Relaxed crystal structures

LiCuAl2Se4 (Pc), relaxed in r2SCAN:
{"group": "Pn", "cell": {"a": 8.027, "b": 6.82, "c": 6.534, "beta": 89.88}, "sites": [["Li", "2a", 0, 0.8375, 0], ["Al", "2a", 0.0011, 0.1763, 0.4993], ["Cu", "2a", 0.2525, 0.3382, 0.0032], ["Al", "2a", 0.7496, 0.3286, -0.0012], ["Se", "2a", 0.0021, 0.8398, 0.3881], ["Se", "2a", 1.0002, 0.1851, 0.8675], ["Se", "2a", 0.2437, 0.341, 0.3738], ["Se", "2a", 0.7571, 0.3299, 0.3671]]}

LiCuB2Se4 (I-4), relaxed in r2SCAN:
{"group": "I-4", "cell": {"a": 5.419, "c": 9.384}, "sites": [["Cu", "2a", 0, 0, 0], ["Li", "2c", 0, 0.5, 0.25], ["B", "2b", 0, 0, 0.5], ["B", "2d", 0, 0.5, 0.75], ["Se", "8g", 0.3038, 0.2472, 0.1246]]}

CuBe2AlSe4 (Pc), relaxed in r2SCAN:
{"group": "Pn", "cell": {"a": 7.57, "b": 6.531, "c": 6.248, "beta": 90.07}, "sites": [["Al", "2a", 0, 0.8369, 0], ["Be", "2a", 0.0006, 0.1669, 0.5001], ["Cu", "2a", 0.251, 0.336, 0.0078], ["Be", "2a", 0.7502, 0.3241, -0.0005], ["Se", "2a", 0.011, 0.8425, 0.3852], ["Se", "2a", 0.9896, 0.1776, 0.8609], ["Se", "2a", 0.2392, 0.3474, 0.39], ["Se", "2a", 0.7618, 0.3209, 0.3607]]}

CuBe2AlSe4 (I-42m), relaxed in r2SCAN:
{"group": "I-42m", "cell": {"a": 5.353, "c": 10.81}, "sites": [["Cu", "2a", 0, 0, 0], ["Al", "2b", 0, 0, 0.5], ["Be", "4d", 0, 0.5, 0.25], ["Se", "8i", 0.2501, 0.2501, 0.1349]]}

CuBe2AlSe4 (Pmn21), relaxed in r2SCAN:
{"group": "Pmn2_1", "cell": {"a": 7.547, "b": 6.567, "c": 6.251}, "sites": [["Be", "4b", 0.2497, 0.3397, 0], ["Cu", "2a", 0, 0.8379, 0.0086], ["Al", "2a", 0, 0.1726, 0.5002], ["Se", "2a", 0, 0.8226, 0.39], ["Se", "2a", 0, 0.1852, 0.885], ["Se", "4b", 0.2519, 0.3465, 0.361]]}
